Relaxed structures: In0.1875Al0.3125Ga0.5As0.6875Sb0.3125/In0.625Ga0.375As on InP(001)

Each layer is strained to the substrate's lattice, and an alloy is one quasirandom cell.

Bulk In0.1875Al0.3125Ga0.5As0.6875Sb0.3125, strained in its (001) plane (5 Al, 11 As, 8 Ga, 3 In and 5 Sb atoms), relaxed in r2SCAN+rVV10:
32
Lattice="8.3226 0 0 0 8.3226 0 0 0 11.7486" pbc="T T T"
Al 8.301 8.138 0.625
Ga 4.183 8.282 0.608
Al 4.09 4.215 0.677
Al 0.09 4.342 0.743
As 2.096 4.322 2.15
Sb 2.082 8.208 2.147
Sb 6.247 4.201 2.243
Sb 6.246 8.277 2.243
In 1.982 2.184 3.668
Ga 6.344 2.08 3.776
Ga 2.095 6.18 3.771
Ga 6.227 6.235 3.861
As 0.015 6.22 5.178
As 4.143 6.218 5.18
Sb 4.223 2.082 5.288
As 8.258 2.089 5.316
Al 8.309 4.209 6.633
Ga -0.001 8.26 6.615
Ga 4.167 4.298 6.679
Ga 4.154 8.166 6.66
As 2.076 4.286 7.997
As 6.238 4.298 8.009
As 2.078 8.191 8.001
As 6.236 8.188 8.019
In 2.16 2.076 9.412
In 6.155 2.097 9.436
Al 2.083 6.238 9.503
Ga 6.241 6.225 9.521
As 0.005 6.208 10.882
As 4.161 6.232 10.919
Sb 0.01 2.104 11.111
As 4.144 2.102 11.105

A superlattice of the two layers (8 Al, 39 As, 19 Ga, 21 In and 9 Sb atoms), relaxed in r2SCAN:
96
Lattice="8.3226 0 0 0 8.3226 0 0 0 35.5208" pbc="T T T"
Al 8.322 8.285 0.613
Ga 4.175 0.003 0.764
Al 0.097 4.201 0.773
Al 4.072 4.177 0.832
As 2.06 4.277 2.233
Sb 2.042 8.243 2.218
Sb 6.272 4.158 2.3
Sb 6.295 8.321 2.285
In 1.974 2.179 3.772
Ga 2.066 6.177 3.794
Ga 6.356 2.078 3.86
Ga 6.258 6.239 3.856
As 0.011 6.219 5.212
As 4.15 6.221 5.162
Sb 4.231 2.078 5.342
As 8.254 2.089 5.394
Ga -0.001 8.251 6.642
Al 8.309 4.217 6.668
Ga 4.171 4.313 6.685
Ga 4.158 8.151 6.671
As 2.081 4.292 8.003
As 6.237 4.304 8.018
As 2.081 8.186 8.002
As 6.236 8.184 8.022
In 2.153 2.072 9.404
In 6.161 2.094 9.428
Al 2.084 6.242 9.495
Ga 6.241 6.231 9.511
As 0.006 6.22 10.857
As 4.163 6.234 10.881
Sb 0.009 2.089 11.111
As 4.144 2.095 11.076
Ga 4.183 8.272 12.313
Al 4.093 4.219 12.362
Al 0.089 4.353 12.443
Al 8.299 8.122 12.378
As 2.106 4.336 13.815
Sb 6.238 4.218 13.917
Sb 2.106 8.184 13.864
Sb 6.217 8.256 13.965
In 2.002 2.201 15.304
Ga 6.313 2.096 15.426
Ga 2.134 6.148 15.48
Ga 6.19 6.208 15.587
As 0.028 6.216 16.809
As 8.258 2.095 16.873
Sb 4.212 2.16 16.951
As 4.132 6.131 16.96
In 8.314 4.181 18.439
In 0.019 8.295 18.398
Ga 4.162 4.233 18.498
In 4.132 8.226 18.518
As 2.17 4.177 19.918
As 6.146 4.202 19.908
As 6.271 8.298 19.99
As 2.042 8.312 20.052
In 2.119 2.125 21.543
In 6.205 2.115 21.472
In 6.227 6.218 21.541
In 2.099 6.199 21.573
As 8.293 2.193 23.032
As 4.195 2.078 23.139
As 8.303 6.137 23.085
As 4.185 6.248 23.155
Ga 4.203 0.004 24.5
In 8.279 0.016 24.497
Ga 4.196 4.159 24.483
Ga 8.277 4.151 24.49
As 2.079 4.156 25.747
As 2.189 0.004 25.855
As 6.231 4.158 25.916
As 6.131 0.003 26.025
In 2.12 2.117 27.348
Ga 6.201 2.117 27.34
In 2.12 6.205 27.344
Ga 6.201 6.205 27.338
As 8.221 2.078 28.72
As 8.22 6.247 28.721
As 4.265 2.19 28.843
As 4.266 6.136 28.852
In 4.219 0.009 30.295
In 8.265 0.002 30.292
Ga 4.216 4.156 30.299
In 8.295 4.162 30.277
As 2.189 4.158 31.691
As 2.083 0.008 31.779
As 6.156 4.146 31.778
As 6.241 0.023 31.922
In 2.107 2.106 33.318
In 2.132 6.223 33.301
In 6.225 2.139 33.435
In 6.205 6.195 33.367
As 0.046 2.126 34.938
As 0.023 6.193 34.851
As 4.124 2.111 34.987
As 4.152 6.228 34.967
